Relaxed structures from a DFT study of interstitial O in a stack of monoclinic ZrO2(010) between TiN(001) electrodes

They can include metastable forms and reference structures, such as a clean host or a free molecule. Learned potentials proposed many of the starting structures, and made any amorphous part.

A periodic cell (N60O113Ti60Zr56, net moment 0.6 μB), relaxed in r2SCAN:
289
Lattice="10.6607 0 0 3.6445 10.1684 0 0.1102 0.0105 29.9772" pbc="T T T"
Ti 9.615 1.464 0.022
Ti 5.585 2.366 0.033
N 5.873 4.403 0.049
Ti 3.798 4.837 0.05
N 12.357 5.234 0.045
Ti 10.273 5.706 0.033
N 8.227 6.088 0
Ti 4.481 8.955 0.042
Ti 3.173 0.587 0.077
N 7.601 1.883 0.068
Ti 7.908 3.988 0.098
Ti 6.187 6.488 0.058
Ti 12.651 7.258 0.083
N 10.62 7.774 0.067
Ti 8.552 8.137 0.087
N 6.481 8.632 0.065
Ti 10.885 9.934 0.101
Ti 5.224 0.163 2.11
N 3.148 0.59 2.099
Ti 1.075 0.998 2.062
N 9.673 1.43 2.095
N 5.532 2.286 2.112
Ti 3.452 2.723 2.103
N 1.397 3.118 2.08
Ti 10.002 3.533 2.053
N 7.932 3.974 2.11
Ti 5.848 4.392 2.149
N 3.778 4.821 2.112
Ti 12.363 5.233 2.133
N 10.3 5.659 2.118
N 6.167 6.511 2.119
Ti 4.098 6.928 2.134
N 12.689 7.354 2.127
Ti 10.628 7.769 2.145
N 8.553 8.209 2.135
Ti 6.476 8.634 2.137
N 4.409 9.05 2.096
Ti 12.996 9.488 2.062
N 10.935 9.901 2.147
Ti 7.612 1.86 2.154
Ti 8.236 6.098 2.157
N 5.219 0.161 4.216
Ti 3.141 0.589 4.189
N 1.081 1.006 4.191
Ti 9.682 1.426 4.213
N 7.606 1.851 4.238
Ti 5.533 2.28 4.223
N 3.465 2.701 4.199
Ti 1.384 3.123 4.226
N 9.992 3.542 4.226
Ti 7.938 3.96 4.235
N 5.854 4.391 4.236
Ti 3.777 4.814 4.215
N 12.372 5.239 4.24
Ti 10.31 5.649 4.24
N 8.238 6.085 4.234
Ti 6.169 6.505 4.227
N 4.099 6.936 4.213
Ti 12.683 7.366 4.227
Ti 8.559 8.21 4.23
N 6.482 8.633 4.224
Ti 4.396 9.069 4.212
N 13.005 9.479 4.227
Ti 10.955 9.896 4.242
N 10.62 7.781 4.254
Ti 5.213 0.169 6.305
N 3.148 0.58 6.317
Ti 1.082 1.016 6.312
N 9.675 1.426 6.344
Ti 7.598 1.827 6.324
N 5.537 2.27 6.35
Ti 3.47 2.677 6.288
N 1.4 3.122 6.325
N 7.922 3.956 6.325
Ti 5.856 4.394 6.347
N 3.788 4.817 6.305
N 10.307 5.66 6.343
Ti 8.247 6.079 6.312
N 6.171 6.516 6.315
Ti 4.095 6.95 6.288
N 12.692 7.364 6.336
N 8.548 8.207 6.335
Ti 6.488 8.632 6.315
N 4.416 9.064 6.319
N 10.934 9.897 6.339
Ti 9.986 3.543 6.405
Ti 12.383 5.245 6.372
Ti 10.615 7.78 6.381
Ti 13.013 9.479 6.387
Ti 3.829 4.821 8.348
N 5.211 0.154 8.402
Ti 3.166 0.603 8.434
N 1.079 1.031 8.418
Ti 9.668 1.421 8.407
Ti 5.49 2.218 8.434
N 3.472 2.689 8.384
Ti 1.477 3.059 8.376
Ti 7.886 3.931 8.374
Ti 10.239 5.657 8.392
N 8.245 6.068 8.388
Ti 6.175 6.543 8.373
N 4.11 6.95 8.362
Ti 12.78 7.394 8.389
Ti 8.485 8.235 8.385
Ti 4.479 9.05 8.375
Ti 10.873 9.943 8.382
N 7.583 1.815 8.473
N 5.861 4.391 8.472
N 12.4 5.262 8.498
N 10.602 7.776 8.513
N 6.486 8.629 8.508
N 9.979 3.542 8.579
N 13.04 9.487 8.571
O 3.043 0.472 10.405
O 3.877 4.817 10.415
O 6.228 6.532 10.412
O 4.498 9.06 10.447
O 1.376 3.236 10.468
O 7.832 3.703 10.544
O 11.045 9.775 10.467
O 5.593 2.39 10.603
O 12.617 7.457 10.64
O 8.444 8.21 10.568
O 9.476 1.462 10.661
Zr 5.871 4.562 10.688
Zr 2.013 5.337 10.681
O 10.467 5.616 10.67
Zr 10.365 7.77 10.68
Zr 9.832 3.609 10.769
Zr 13.26 9.489 10.846
Zr 6.441 8.493 10.996
Zr 7.218 1.516 11.272
Zr 1.814 1.495 11.532
O 0.515 0.346 12.65
O 10.804 3.05 12.639
O 5.471 4.724 12.734
O 6.801 9.81 12.746
O 12.292 9.943 12.718
O 6.023 0.509 12.773
O 2.416 5.291 12.772
O 5.395 7.568 12.766
O 10.561 7.636 12.781
O 8.291 5.191 12.864
O 2.821 2.376 13.004
O 7.971 2.451 13.019
Zr 9.731 1.415 13.689
Zr 4.156 6.114 13.7
Zr 4.411 1.184 13.77
Zr 9.416 6.355 13.935
Zr 1.467 3.857 14.089
Zr 6.943 4.109 14.055
Zr 10.828 9.318 14.066
Zr 5.495 9.098 14.167
O 4.97 2.885 14.719
O 3.765 7.939 14.678
O 9.027 8.154 14.742
O 10.823 5.352 15.029
O 10.309 2.826 15.085
O 8.643 0.367 15.23
O 2.825 5.253 15.245
O 5.449 5.384 15.229
O 0.657 0.264 15.292
O 3.335 0.284 15.278
O 5.978 0.334 15.385
O 8.097 5.413 15.387
O 2.236 2.848 15.619
O 11.773 8.025 15.552
O 7.479 2.946 15.705
O 6.452 8.012 15.685
Zr 13.568 9.072 16.22
Zr 4.024 3.871 16.268
Zr 9.242 3.88 16.415
Zr 8.247 9.108 16.38
Zr 11.965 6.279 16.677
Zr 1.994 1.148 16.791
Zr 7.336 1.182 16.81
Zr 6.58 6.276 16.793
O 3.016 7.275 17.255
O 3.825 2.182 17.445
O 8.3 7.359 17.459
O 9.072 2.229 17.578
O 10.503 4.909 17.728
O 5.145 4.877 17.788
O 4.243 9.964 17.773
O 2.5 4.863 17.911
O 9.57 9.936 17.883
O 12.246 9.931 17.899
O 7.818 4.885 17.962
O 6.882 9.945 17.962
O 1.103 2.256 18.231
O 6.43 2.256 18.276
O 5.592 7.311 18.332
O 11.03 7.318 18.255
Zr 3.856 6.229 18.892
Zr 9.259 6.259 18.93
Zr 10.052 1.105 18.974
Zr 4.715 1.168 18.99
Zr 6.517 3.993 19.39
Zr 11.859 3.978 19.361
Zr 5.618 9.051 19.409
Zr 10.988 9.06 19.4
O 3.376 8.277 19.534
O 4.743 2.917 20.05
O 10.103 2.882 20.06
O 9.265 7.977 20.087
O 2.61 5.418 20.444
O 10.619 5.359 20.435
O 0.781 0.258 20.499
O 3.447 0.269 20.515
O 6.107 0.283 20.523
O 8.736 0.308 20.517
O 5.295 5.34 20.495
O 7.972 5.382 20.459
O 4.206 7.756 20.635
O 2.12 2.904 20.82
O 6.696 7.983 20.844
O 7.389 2.911 20.885
O 11.797 8.018 20.989
Zr 9.171 3.93 21.503
Zr 3.845 3.993 21.52
Zr 8.347 9.032 21.566
Zr 13.521 9.073 21.664
Zr 2.091 1.152 21.993
Zr 11.849 6.222 22.006
Zr 6.581 6.271 21.991
Zr 7.344 1.233 22.078
O 3.802 2.299 22.653
O 9.083 2.261 22.718
O 2.756 7.389 22.831
O 8.26 7.366 22.838
O 10.471 4.788 22.941
O 4.218 9.95 23.002
O 9.519 10.073 23.026
O 2.467 4.822 23.092
O 5.132 4.85 23.062
O 7.764 4.852 23.099
O 1.025 2.279 23.321
O 5.445 7.373 23.288
O 12.171 10.033 23.37
O 6.864 10.117 23.379
O 10.839 7.259 23.494
O 6.434 2.342 23.577
Zr 9.252 5.96 24.133
Zr 10.158 1.204 24.16
Zr 3.829 6.22 24.151
Zr 4.709 1.421 24.267
Zr 10.59 9.009 24.535
Zr 12.053 3.815 24.639
Zr 5.521 8.959 24.587
Zr 6.374 4.217 24.701
O 2.757 2.618 25.488
O 10.247 2.652 25.53
O 4.024 7.796 25.504
O 5.635 0.074 25.617
O 0.854 0.298 25.595
O 10.642 5.016 25.559
O 5.18 5.549 25.621
O 2.389 5.655 25.606
O 5.184 2.882 25.656
O 7.944 5.227 25.687
O 9.634 7.409 25.663
O 6.905 8.267 25.798
O 11.971 8.697 25.947
Zr 11.51 6.655 26.534
Zr 7.835 6.985 26.925
Zr 3.786 2.99 27.321
Zr 4.317 6.756 27.302
Zr 10.168 3.644 27.418
Zr 1.307 0.843 27.595
Zr 5.425 0.178 27.727
O 3.343 0.837 27.723
O 9.904 1.338 27.844
O 1.492 3.006 27.836
Zr 12.896 9.456 27.771
O 10.37 5.664 27.928
O 12.928 7.302 27.924
O 4.391 9.017 27.923
O 5.551 2.218 28.027
O 3.864 4.869 27.955
O 6.2 6.582 27.988
O 8.703 8.346 28.048
O 11.023 10.057 28.022
N 10.085 3.564 29.82
N 1.21 0.976 29.861
N 3.569 2.744 29.913
N 4.212 6.93 29.927
N 13.084 9.472 29.915
N 5.318 0.181 29.965
Ti 1.497 3.22 29.972

A periodic cell (N60O113Ti60Zr56, net moment 0.7 μB), relaxed in r2SCAN:
289
Lattice="10.6607 0 0 3.6445 10.1684 0 0.1102 0.0105 29.9772" pbc="T T T"
Ti 3.183 0.64 0.036
Ti 9.703 1.48 0.006
Ti 3.845 4.87 0.044
N 12.402 5.281 0.049
N 8.277 6.138 0.001
Ti 6.235 6.541 0.043
Ti 12.706 7.312 0.041
N 7.639 1.933 0.065
Ti 7.949 4.028 0.091
N 5.918 4.441 0.056
N 10.665 7.817 0.05
Ti 8.597 8.198 0.052
N 6.522 8.685 0.051
Ti 10.942 9.995 0.079
Ti 5.264 0.206 2.106
N 3.187 0.636 2.078
Ti 1.118 1.041 2.087
N 9.716 1.472 2.086
Ti 7.649 1.906 2.142
N 5.571 2.329 2.095
Ti 3.494 2.768 2.105
N 1.437 3.164 2.085
Ti 10.042 3.582 2.055
N 7.973 4.018 2.104
Ti 5.89 4.434 2.145
N 3.818 4.867 2.112
Ti 12.4 5.286 2.126
N 10.341 5.705 2.098
Ti 8.282 6.145 2.144
N 6.21 6.558 2.108
Ti 4.139 6.975 2.12
N 12.731 7.398 2.105
Ti 10.67 7.811 2.126
N 8.594 8.256 2.114
Ti 6.516 8.684 2.121
N 4.449 9.098 2.073
Ti 13.036 9.523 2.059
N 10.976 9.945 2.129
N 5.255 0.203 4.208
Ti 3.182 0.626 4.177
N 1.118 1.046 4.194
Ti 9.717 1.467 4.207
N 7.644 1.891 4.228
Ti 5.571 2.321 4.221
N 3.503 2.741 4.199
Ti 1.421 3.168 4.224
N 10.029 3.584 4.223
Ti 7.975 4 4.228
N 5.892 4.432 4.229
Ti 3.817 4.858 4.212
N 12.409 5.28 4.232
Ti 10.347 5.691 4.242
N 8.277 6.127 4.224
Ti 6.208 6.551 4.216
N 4.136 6.979 4.203
Ti 12.721 7.409 4.22
N 10.658 7.822 4.24
Ti 8.595 8.251 4.219
N 6.519 8.676 4.213
Ti 4.437 9.107 4.209
N 13.043 9.519 4.218
Ti 10.989 9.939 4.225
Ti 5.245 0.206 6.296
N 3.183 0.617 6.318
Ti 1.117 1.052 6.303
N 9.708 1.464 6.341
Ti 7.632 1.863 6.318
N 5.571 2.308 6.344
Ti 3.506 2.713 6.286
N 1.433 3.16 6.328
N 7.956 3.994 6.322
Ti 5.89 4.432 6.338
N 3.822 4.855 6.304
N 10.342 5.698 6.34
Ti 8.282 6.119 6.306
N 6.207 6.555 6.31
Ti 4.131 6.989 6.28
N 12.727 7.402 6.33
N 8.582 8.245 6.327
Ti 6.523 8.672 6.308
N 4.451 9.101 6.313
N 10.969 9.934 6.331
Ti 10.02 3.579 6.398
Ti 12.418 5.284 6.363
Ti 10.649 7.821 6.372
Ti 13.047 9.516 6.374
Ti 3.861 4.863 8.345
N 5.243 0.19 8.398
Ti 3.196 0.636 8.446
N 1.11 1.067 8.41
Ti 9.695 1.455 8.406
Ti 5.526 2.252 8.433
N 3.502 2.724 8.381
Ti 1.505 3.092 8.38
Ti 7.92 3.966 8.371
Ti 10.272 5.686 8.385
N 8.278 6.103 8.38
Ti 6.211 6.576 8.373
N 4.143 6.984 8.352
Ti 12.808 7.429 8.384
Ti 8.516 8.277 8.382
Ti 4.508 9.083 8.372
Ti 10.912 9.973 8.378
N 7.615 1.849 8.456
N 5.893 4.428 8.469
N 12.435 5.297 8.5
N 10.631 7.807 8.511
N 6.517 8.665 8.495
N 10.008 3.576 8.587
N 13.07 9.521 8.565
O 3.054 0.499 10.409
O 3.906 4.855 10.405
O 6.263 6.561 10.408
O 4.524 9.067 10.434
O 1.402 3.269 10.472
O 7.86 3.741 10.528
O 11.08 9.797 10.461
O 9.491 1.488 10.646
O 5.627 2.422 10.588
O 12.644 7.486 10.632
O 8.467 8.245 10.558
Zr 5.9 4.593 10.701
Zr 2.042 5.364 10.706
O 10.498 5.64 10.659
Zr 10.388 7.801 10.691
Zr 9.849 3.636 10.806
Zr 13.298 9.523 10.876
Zr 6.457 8.521 11.02
Zr 7.229 1.523 11.291
Zr 1.834 1.529 11.558
O 0.505 0.356 12.618
O 10.837 3.053 12.638
O 5.501 4.727 12.731
O 12.308 9.943 12.721
O 6.04 0.523 12.769
O 2.437 5.301 12.773
O 5.397 7.579 12.768
O 10.581 7.635 12.773
O 6.801 9.82 12.754
O 8.34 5.176 12.857
O 2.845 2.386 13.024
O 8.009 2.457 13.008
Zr 9.749 1.411 13.713
Zr 4.174 6.109 13.732
Zr 4.435 1.18 13.799
Zr 9.448 6.347 13.947
Zr 1.489 3.859 14.13
Zr 6.966 4.111 14.069
Zr 10.856 9.306 14.092
Zr 5.519 9.08 14.204
O 4.99 2.876 14.734
O 3.803 7.911 14.735
O 9.057 8.148 14.74
O 10.851 5.356 15.049
O 10.334 2.835 15.083
O 8.657 0.371 15.233
O 5.476 5.366 15.231
O 0.67 0.258 15.301
O 3.352 0.27 15.291
O 2.854 5.236 15.251
O 5.993 0.326 15.381
O 8.127 5.398 15.378
O 11.804 8.023 15.54
O 2.257 2.82 15.629
O 7.494 2.939 15.695
O 6.485 7.991 15.669
Zr 4.028 3.841 16.305
Zr 13.574 9.077 16.256
Zr 9.255 3.871 16.432
Zr 8.263 9.091 16.393
Zr 11.96 6.28 16.728
Zr 2.011 1.131 16.833
Zr 7.328 1.188 16.827
Zr 6.6 6.248 16.802
O 2.975 7.33 17.379
O 8.313 7.335 17.443
O 3.823 2.168 17.495
O 9.071 2.22 17.571
O 10.502 4.891 17.746
O 5.149 4.84 17.799
O 4.242 9.912 17.808
O 2.482 4.857 17.889
O 9.565 9.938 17.878
O 12.241 9.931 17.881
O 7.822 4.856 17.971
O 6.902 9.932 17.966
O 1.091 2.259 18.213
O 10.971 7.314 18.211
O 6.428 2.251 18.29
O 5.656 7.263 18.303
Zr 3.861 6.207 18.914
Zr 9.243 6.229 18.948
Zr 10.071 1.112 18.972
Zr 4.728 1.125 19.066
Zr 6.483 3.984 19.415
Zr 11.845 3.987 19.394
Zr 5.698 8.991 19.424
Zr 10.985 9.064 19.383
O 3.903 7.973 19.992
O 4.759 2.879 20.117
O 10.103 2.875 20.075
O 9.219 7.955 20.069
O 2.557 5.352 20.423
O 0.839 0.243 20.455
O 6.177 0.254 20.523
O 8.805 0.271 20.477
O 5.199 5.346 20.495
O 7.904 5.379 20.48
O 10.576 5.355 20.455
O 3.527 0.17 20.581
O 2.12 2.825 20.791
O 11.91 7.972 20.802
O 7.388 2.883 20.871
O 6.583 7.933 20.937
Zr 9.137 3.934 21.499
Zr 3.751 3.976 21.543
Zr 13.653 8.984 21.47
Zr 8.411 8.796 21.706
Zr 2.115 1.092 21.989
Zr 7.322 1.219 22.083
Zr 6.416 6.205 22.055
Zr 11.767 6.343 22.101
O 2.932 7.245 22.5
O 3.738 2.275 22.713
O 9.045 2.259 22.719
O 10.181 7.591 22.76
O 4.201 9.894 22.941
O 10.391 4.813 22.964
O 9.463 10.086 23.032
O 2.365 4.733 23.105
O 5.021 4.811 23.09
O 7.676 4.795 23.092
O 7.85 7.327 23.07
O 0.991 2.215 23.299
O 12.144 9.998 23.346
O 5.259 7.287 23.361
O 6.814 10.072 23.46
O 6.411 2.315 23.602
Zr 10.108 1.149 24.085
Zr 9.159 5.961 24.089
Zr 4.697 1.304 24.244
Zr 3.586 6.192 24.196
O 11.924 6.901 24.299
Zr 10.685 8.861 24.394
Zr 5.439 8.873 24.526
Zr 11.993 3.722 24.675
Zr 6.276 4.214 24.692
O 0.638 0.124 25.539
O 3.827 7.728 25.549
O 5.718 0.039 25.602
O 10.277 2.538 25.569
O 4.943 2.901 25.571
O 10.582 4.914 25.587
O 5.14 5.587 25.618
O 9.618 7.371 25.552
O 2.467 2.246 25.705
O 7.873 5.255 25.654
O 2.487 5.162 25.803
O 6.767 8.313 25.876
O 11.884 8.773 26.04
Zr 11.654 6.599 26.36
Zr 7.866 7.054 26.86
Zr 1.346 0.982 27.267
Zr 3.725 3.049 27.29
Zr 4.405 6.766 27.307
Zr 10.169 3.691 27.415
Zr 5.507 0.23 27.646
Zr 12.964 9.462 27.664
O 3.339 0.863 27.82
O 10 1.36 27.875
O 1.495 3.076 27.894
O 10.442 5.696 27.896
O 12.996 7.312 27.882
O 4.451 9.124 27.91
O 5.535 2.274 27.988
O 3.971 4.895 28.019
O 6.295 6.572 28
O 8.74 8.407 28.013
O 11.094 10.167 28.055
N 10.12 3.611 29.833
N 5.364 0.232 29.946
N 1.249 1.042 29.904
N 3.605 2.795 29.93
Ti 10.426 5.767 29.948
N 4.263 6.983 29.918
N 13.128 9.508 29.887
Ti 5.719 2.417 29.972
Ti 1.524 3.239 29.974
Ti 4.625 9.059 29.965

A periodic cell (N60O112Ti60Zr56, net moment 0.7 μB), relaxed in r2SCAN:
288
Lattice="10.6607 0 0 3.6445 10.1684 0 0.1102 0.0105 29.9772" pbc="T T T"
Ti 3.18 0.639 0.037
Ti 9.7 1.481 0.006
Ti 5.607 2.407 -0.002
Ti 1.413 3.23 -0.003
Ti 3.843 4.873 0.042
N 12.399 5.282 0.048
N 8.274 6.138 -0.001
Ti 6.231 6.542 0.041
Ti 12.705 7.311 0.041
N 7.637 1.934 0.067
Ti 7.947 4.029 0.091
N 5.915 4.442 0.056
N 10.662 7.818 0.05
Ti 8.594 8.198 0.052
N 6.519 8.685 0.05
Ti 10.94 9.994 0.082
Ti 5.261 0.206 2.106
N 3.185 0.637 2.079
Ti 1.116 1.042 2.087
N 9.714 1.473 2.086
Ti 7.647 1.907 2.143
N 5.569 2.329 2.097
Ti 3.491 2.769 2.104
N 1.435 3.164 2.085
Ti 10.041 3.583 2.055
N 7.97 4.019 2.104
Ti 5.887 4.435 2.145
N 3.816 4.867 2.111
Ti 12.399 5.287 2.126
N 10.338 5.705 2.098
Ti 8.28 6.146 2.144
N 6.207 6.558 2.107
Ti 4.136 6.975 2.121
N 12.729 7.399 2.105
Ti 10.667 7.811 2.126
N 8.591 8.256 2.114
Ti 6.513 8.684 2.121
N 4.447 9.098 2.073
Ti 13.034 9.523 2.06
N 10.974 9.946 2.13
N 5.253 0.203 4.208
Ti 3.18 0.626 4.178
N 1.116 1.046 4.195
Ti 9.715 1.468 4.209
N 7.641 1.892 4.229
Ti 5.568 2.321 4.222
N 3.501 2.741 4.199
Ti 1.419 3.168 4.225
N 10.027 3.584 4.223
Ti 7.973 4.001 4.229
N 5.89 4.432 4.229
Ti 3.815 4.857 4.212
N 12.407 5.28 4.233
Ti 10.345 5.691 4.243
N 8.274 6.127 4.224
Ti 6.206 6.551 4.216
N 4.134 6.979 4.204
Ti 12.719 7.409 4.221
N 10.656 7.822 4.24
Ti 8.593 8.251 4.219
N 6.517 8.676 4.213
Ti 4.435 9.107 4.209
N 13.041 9.519 4.218
Ti 10.987 9.939 4.226
Ti 5.243 0.206 6.297
N 3.181 0.617 6.319
Ti 1.115 1.052 6.304
N 9.707 1.463 6.342
Ti 7.63 1.863 6.319
N 5.569 2.308 6.345
Ti 3.503 2.713 6.288
N 1.431 3.16 6.328
N 7.954 3.993 6.322
Ti 5.888 4.431 6.339
N 3.82 4.855 6.304
N 10.34 5.698 6.341
Ti 8.279 6.118 6.306
N 6.205 6.555 6.31
Ti 4.129 6.989 6.28
N 12.725 7.402 6.331
N 8.581 8.245 6.328
Ti 6.521 8.672 6.308
N 4.449 9.101 6.314
N 10.967 9.934 6.332
Ti 10.018 3.579 6.398
Ti 12.416 5.284 6.364
Ti 10.647 7.821 6.373
Ti 13.046 9.516 6.374
Ti 3.859 4.863 8.345
N 5.242 0.189 8.399
Ti 3.194 0.635 8.447
N 1.108 1.067 8.413
Ti 9.694 1.456 8.407
Ti 5.524 2.251 8.433
N 3.5 2.723 8.383
Ti 1.502 3.094 8.38
Ti 7.918 3.965 8.372
Ti 10.27 5.685 8.385
N 8.277 6.103 8.38
Ti 6.209 6.575 8.373
N 4.141 6.983 8.353
Ti 12.806 7.428 8.384
Ti 8.515 8.277 8.382
Ti 4.507 9.081 8.373
Ti 10.911 9.973 8.379
N 7.613 1.848 8.458
N 5.891 4.427 8.47
N 12.433 5.297 8.501
N 10.63 7.806 8.512
N 6.515 8.664 8.496
N 10.005 3.576 8.589
N 13.069 9.52 8.565
O 3.052 0.497 10.412
O 3.906 4.855 10.406
O 6.264 6.558 10.408
O 4.523 9.062 10.435
O 1.398 3.272 10.472
O 7.859 3.739 10.528
O 11.08 9.796 10.463
O 9.492 1.489 10.647
O 5.627 2.42 10.591
O 12.643 7.486 10.633
O 8.467 8.243 10.558
Zr 5.899 4.591 10.702
Zr 2.041 5.365 10.706
O 10.497 5.64 10.66
Zr 10.387 7.801 10.693
Zr 9.845 3.639 10.813
Zr 13.299 9.522 10.876
Zr 6.458 8.519 11.023
Zr 7.23 1.523 11.291
Zr 1.831 1.531 11.554
O 0.509 0.355 12.616
O 10.838 3.051 12.64
O 5.506 4.723 12.734
O 12.311 9.938 12.722
O 6.043 0.518 12.771
O 2.441 5.296 12.774
O 5.404 7.572 12.77
O 10.583 7.632 12.774
O 6.81 9.808 12.758
O 8.35 5.165 12.86
O 2.849 2.38 13.02
O 8.012 2.452 13.008
Zr 9.753 1.405 13.715
Zr 4.179 6.103 13.734
Zr 4.437 1.176 13.798
Zr 9.452 6.341 13.95
Zr 1.493 3.856 14.129
Zr 6.97 4.102 14.074
Zr 10.857 9.303 14.093
Zr 5.527 9.072 14.206
O 4.994 2.873 14.733
O 3.803 7.91 14.725
O 9.061 8.143 14.743
O 10.859 5.352 15.046
O 10.337 2.829 15.087
O 8.661 0.364 15.234
O 5.481 5.363 15.236
O 0.675 0.252 15.298
O 3.359 0.266 15.293
O 2.858 5.231 15.251
O 5.998 0.322 15.382
O 8.131 5.392 15.381
O 2.265 2.813 15.624
O 11.798 8.018 15.554
O 7.496 2.928 15.698
O 6.489 7.987 15.678
Zr 4.033 3.837 16.307
Zr 13.579 9.071 16.254
Zr 9.252 3.858 16.436
Zr 8.275 9.09 16.398
Zr 11.969 6.275 16.727
Zr 2.018 1.128 16.828
Zr 7.332 1.169 16.839
Zr 6.606 6.245 16.808
O 2.998 7.315 17.354
O 3.824 2.164 17.502
O 8.337 7.333 17.452
O 9.07 2.21 17.579
O 10.501 4.894 17.74
O 5.153 4.837 17.801
O 4.25 9.905 17.803
O 2.486 4.845 17.883
O 9.569 9.932 17.882
O 12.249 9.916 17.885
O 7.826 4.851 17.973
O 6.906 9.928 17.97
O 1.085 2.256 18.199
O 6.429 2.249 18.29
O 5.661 7.26 18.308
O 11.043 7.29 18.28
Zr 3.856 6.205 18.91
Zr 10.081 1.095 18.968
Zr 9.258 6.223 18.951
Zr 4.741 1.119 19.065
Zr 6.485 3.98 19.416
Zr 11.849 3.977 19.386
Zr 5.703 8.995 19.42
Zr 11.038 9.046 19.437
O 3.874 7.982 19.972
O 4.767 2.875 20.125
O 10.107 2.859 20.077
O 9.291 7.934 20.1
O 0.861 0.261 20.443
O 10.583 5.346 20.449
O 2.553 5.351 20.411
O 6.198 0.236 20.538
O 8.809 0.182 20.459
O 5.2 5.35 20.492
O 7.909 5.374 20.479
O 3.543 0.17 20.588
O 2.127 2.826 20.782
O 7.394 2.866 20.864
O 6.611 7.928 20.913
Zr 9.135 3.923 21.496
Zr 3.749 3.982 21.538
Zr 13.683 8.973 21.477
Zr 8.431 8.8 21.704
Zr 2.114 1.102 21.99
Zr 6.417 6.214 22.048
Zr 7.307 1.221 22.109
Zr 11.737 6.349 22.075
O 2.863 7.242 22.443
O 3.73 2.288 22.72
O 9.038 2.256 22.717
O 10.196 7.628 22.726
O 10.364 4.813 22.961
O 4.192 9.92 22.954
O 9.443 10.095 23.047
O 2.354 4.744 23.097
O 5.009 4.831 23.083
O 7.659 4.799 23.088
O 7.852 7.334 23.073
O 0.985 2.232 23.292
O 5.214 7.322 23.303
O 12.124 10.03 23.394
O 6.801 10.087 23.473
O 6.392 2.326 23.599
Zr 10.107 1.156 24.092
Zr 9.148 5.955 24.094
Zr 3.562 6.21 24.173
Zr 4.675 1.314 24.258
O 11.913 6.914 24.296
Zr 10.679 8.868 24.399
Zr 5.43 8.876 24.52
Zr 11.998 3.727 24.672
Zr 6.262 4.226 24.687
O 0.643 0.129 25.542
O 9.605 7.373 25.547
O 3.811 7.74 25.53
O 5.706 0.049 25.608
O 10.291 2.541 25.579
O 4.944 2.917 25.579
O 10.581 4.918 25.585
O 5.13 5.614 25.591
O 2.479 2.25 25.7
O 7.867 5.251 25.653
O 2.487 5.18 25.792
O 6.751 8.297 25.87
O 11.867 8.769 26.054
Zr 11.649 6.604 26.357
Zr 7.861 7.053 26.863
Zr 1.343 0.983 27.268
Zr 3.726 3.049 27.299
Zr 4.399 6.772 27.289
Zr 10.17 3.696 27.416
Zr 5.505 0.231 27.651
Zr 12.959 9.462 27.669
O 3.335 0.861 27.822
O 9.997 1.359 27.877
O 1.495 3.078 27.892
O 10.437 5.699 27.895
O 12.998 7.311 27.88
O 4.448 9.123 27.908
O 5.534 2.274 27.991
O 3.972 4.901 28.011
O 6.286 6.571 27.997
O 8.733 8.408 28.012
O 11.091 10.172 28.059
N 10.118 3.612 29.832
N 5.361 0.232 29.948
N 1.246 1.042 29.904
N 3.603 2.797 29.927
Ti 10.424 5.769 29.948
N 4.26 6.984 29.922
N 13.125 9.508 29.888
Ti 4.622 9.058 29.965
